Relaxed surfaces of BeSiP2 (I-42d)

Miller indices refer to the conventional cell with roughly a = 5.1 Å, c = 10.2 Å. A slab's termination, or an adsorbate's site, needn't be the most stable one. Unless it was free, the lattice is the bulk crystal's, which may come from another functional.

A (110) slab with CO added as an adsorbate (Be6COP12Si6), relaxed in r2SCAN with the first 12 atoms held:
26
Lattice="6.2534 0 0 -2.0668 5.9019 0 0 0 22.8615" pbc="T T F"
P 3.135 2.279 5.425
P -1.053 5.162 5.556
Si 2.933 0.257 6.067
Be 4.999 3.056 6.054
P 0.101 2.211 7.443
Be 2.172 2.86 7.37
Si -2.025 5.861 7.443
P 2.135 5.037 7.487
P 3.166 2.134 9.194
Si -0.971 2.912 9.308
P -0.966 5.169 9.33
Be 1.093 5.854 9.277
P 2.166 5.165 11.026
Si 2.155 2.91 11.057
Be -2.03 5.854 11.086
P 0.04 2.134 11.165
P 3.225 2.212 12.909
P -0.99 5.045 12.884
Si 1.109 5.861 12.903
Be -0.959 2.86 12.971
Si 6.07 0.28 14.309
Be 2.066 2.987 14.545
P 2.077 5.202 14.805
P 0.015 2.31 14.915
C 2.774 2.501 16.082
O 3.049 2.259 17.149

A (110) slab with CO added as an adsorbate (Be6COP12Si6), relaxed in r2SCAN with the first 12 atoms held:
26
Lattice="6.2534 0 0 -2.0668 5.9019 0 0 0 22.8615" pbc="T T F"
P 3.135 2.279 5.425
P -1.053 5.162 5.556
Si 2.933 0.257 6.067
Be 4.999 3.056 6.054
P 0.101 2.211 7.443
Be 2.172 2.86 7.37
Si -2.025 5.861 7.443
P 2.135 5.037 7.487
P 3.166 2.134 9.194
Si -0.971 2.912 9.308
P -0.966 5.169 9.33
Be 1.093 5.854 9.277
P 2.164 5.163 11.033
Si 2.155 2.905 11.059
Be -2.024 5.855 11.086
P 0.037 2.134 11.171
P -1.004 5.044 12.844
P 3.228 2.204 12.929
Si 1.097 5.852 12.911
Be -0.945 2.875 12.992
Be 1.848 3.022 14.316
Si 6.125 0.145 14.45
P 2.028 5.124 14.813
P -0.025 2.279 14.909
C -1.419 5.415 16.119
O -1.089 5.242 17.184
